Relaxed point defects in Zr2Mn3Ge (R-3m)

Each is one defect in a periodic cell, named by the atoms that it adds and removes. Nearby atoms may have rearranged, and its site needn't be the most stable one. Unless it was free, the lattice is the bulk crystal's, which may come from another functional.

One Zr vacancy (Ge8Mn24Zr15, net moment 15.6 μB), relaxed in r2SCAN:
47
Lattice="10.2079 0.1606 0.0099 15.1727 -8.7599 0.0198 5.0497 -2.9154 -8.6128" pbc="T T T"
Ge 12.629 -7.291 -8.591
Ge 17.741 -7.219 -8.595
Ge 10.157 -2.834 -8.605
Zr 15.175 -8.762 -8.043
Zr 20.288 -8.664 -8.018
Zr 7.611 -4.394 -8.024
Zr 12.682 -4.317 -8.028
Mn 18.965 -10.949 -6.451
Mn 21.531 -10.889 -6.483
Mn 16.468 -6.501 -6.451
Mn 15.231 -4.282 -6.493
Mn 24.072 -10.851 -6.441
Mn 26.616 -10.821 -6.433
Mn 17.714 -8.719 -6.443
Mn 22.817 -8.627 -6.434
Mn 11.365 -6.561 -6.426
Mn 13.915 -6.527 -6.444
Mn 19.016 -6.441 -6.426
Mn 10.121 -4.328 -6.436
Zr 20.262 -8.802 -4.787
Zr 15.144 -8.744 -4.848
Zr 7.497 -4.329 -4.85
Zr 12.789 -4.226 -4.796
Ge 17.652 -10.191 -4.282
Ge 22.832 -10.129 -4.282
Ge 10.105 -5.834 -4.296
Ge 15.223 -5.788 -4.292
Zr 10.158 -2.858 -3.757
Zr 12.651 -7.304 -3.735
Zr 17.762 -7.207 -3.747
Mn 8.832 -5.099 -2.153
Mn 11.397 -5.065 -2.152
Mn 16.409 -9.474 -2.134
Mn 18.943 -9.413 -2.096
Mn 21.546 -9.397 -2.12
Mn 24.093 -9.358 -2.117
Mn 15.186 -7.266 -2.127
Mn 20.292 -7.177 -2.143
Mn 13.946 -5.041 -2.13
Mn 16.493 -5.02 -2.111
Mn 7.629 -2.853 -2.121
Mn 12.658 -2.778 -2.106
Zr 5.037 -2.908 -0.574
Zr 10.143 -2.827 -0.553
Zr 12.629 -7.292 -0.539
Zr 17.728 -7.21 -0.543
Ge 15.17 -8.759 0.018

One Mn vacancy (Ge8Mn23Zr16, net moment 17.1 μB), relaxed in r2SCAN:
47
Lattice="10.2079 0.1606 0.0099 15.1727 -8.7599 0.0198 5.0497 -2.9154 -8.6128" pbc="T T T"
Ge 17.736 -7.213 -8.595
Ge 10.168 -2.843 -8.597
Zr 15.184 -8.755 -8.038
Zr 20.282 -8.683 -8.035
Zr 12.707 -4.309 -8.012
Zr 17.796 -4.231 -8.038
Mn 3.787 -2.187 -6.46
Mn 8.891 -2.106 -6.455
Mn 21.512 -10.906 -6.441
Mn 17.722 -8.721 -6.442
Mn 22.823 -8.636 -6.441
Mn 11.374 -6.567 -6.45
Mn 13.92 -6.526 -6.447
Mn 16.478 -6.486 -6.445
Mn 19.035 -6.446 -6.442
Mn 10.132 -4.336 -6.449
Mn 15.233 -4.252 -6.447
Mn 11.443 -2.066 -6.449
Zr 15.159 -8.741 -4.852
Zr 20.248 -8.663 -4.878
Zr 12.673 -4.29 -4.854
Zr 17.771 -4.217 -4.852
Ge 22.787 -10.129 -4.292
Ge 10.114 -5.839 -4.296
Ge 15.219 -5.76 -4.295
Ge 2.528 -1.459 -4.306
Zr 12.669 -7.275 -3.758
Zr 15.256 -2.794 -3.758
Zr 17.774 -7.235 -3.734
Zr 10.182 -2.851 -3.747
Mn 7.568 -2.862 -2.17
Mn 1.262 -0.729 -2.153
Mn 24.057 -9.343 -2.15
Mn 15.189 -7.256 -2.139
Mn 20.337 -7.195 -2.107
Mn 8.849 -5.109 -2.143
Mn 11.405 -5.071 -2.138
Mn 13.953 -5.029 -2.138
Mn 16.5 -4.986 -2.139
Mn 12.716 -2.801 -2.138
Mn 3.849 -0.714 -2.127
Zr 12.649 -7.263 -0.519
Zr 17.724 -7.206 -0.53
Zr 10.131 -2.822 -0.543
Zr 15.236 -2.782 -0.519
Ge 15.17 -8.758 0.02
Ge 7.583 -4.378 0.01

One Ge vacancy (Ge7Mn24Zr16, net moment 13.5 μB), relaxed in r2SCAN:
47
Lattice="10.2079 0.1606 0.0099 15.1727 -8.7599 0.0198 5.0497 -2.9154 -8.6128" pbc="T T T"
Zr 12.648 -4.352 -8.051
Zr 15.197 -8.774 -8.028
Zr 20.301 -8.617 -8.041
Zr 7.641 -4.411 -8.04
Mn 21.489 -10.885 -6.507
Mn 16.475 -6.481 -6.452
Mn 10.131 -4.337 -6.454
Mn 15.206 -4.247 -6.517
Mn 3.805 -2.197 -6.48
Mn 11.452 -2.072 -6.459
Mn 24.058 -10.866 -6.442
Mn 17.728 -8.721 -6.45
Mn 22.826 -8.635 -6.435
Mn 11.372 -6.566 -6.444
Mn 13.926 -6.53 -6.445
Mn 19.029 -6.445 -6.444
Zr 7.566 -4.368 -4.864
Zr 12.666 -4.29 -4.855
Zr 15.151 -8.747 -4.84
Zr 20.257 -8.663 -4.845
Ge 10.111 -5.838 -4.297
Ge 15.215 -5.757 -4.292
Ge 2.525 -1.458 -4.306
Ge 7.629 -1.377 -4.301
Zr 5.072 -2.928 -3.753
Zr 12.657 -7.307 -3.729
Zr 17.764 -7.224 -3.728
Zr 10.174 -2.851 -3.738
Mn 16.418 -9.479 -2.113
Mn 18.978 -9.443 -2.124
Mn 15.224 -7.268 -2.066
Mn 20.299 -7.178 -2.129
Mn 8.85 -5.11 -2.15
Mn 11.401 -5.07 -2.139
Mn 13.955 -5.034 -2.131
Mn 16.504 -4.985 -2.138
Mn 7.604 -2.88 -2.148
Mn 12.702 -2.794 -2.134
Mn 6.372 -0.648 -2.141
Mn 8.941 -0.63 -2.076
Zr 12.582 -7.264 -0.553
Zr 5.025 -2.901 -0.565
Zr 17.782 -7.163 -0.532
Zr 10.129 -2.898 -0.542
Ge 7.586 -4.38 0.01
Ge 12.69 -4.3 0.015
Ge 5.104 0.08 0.005
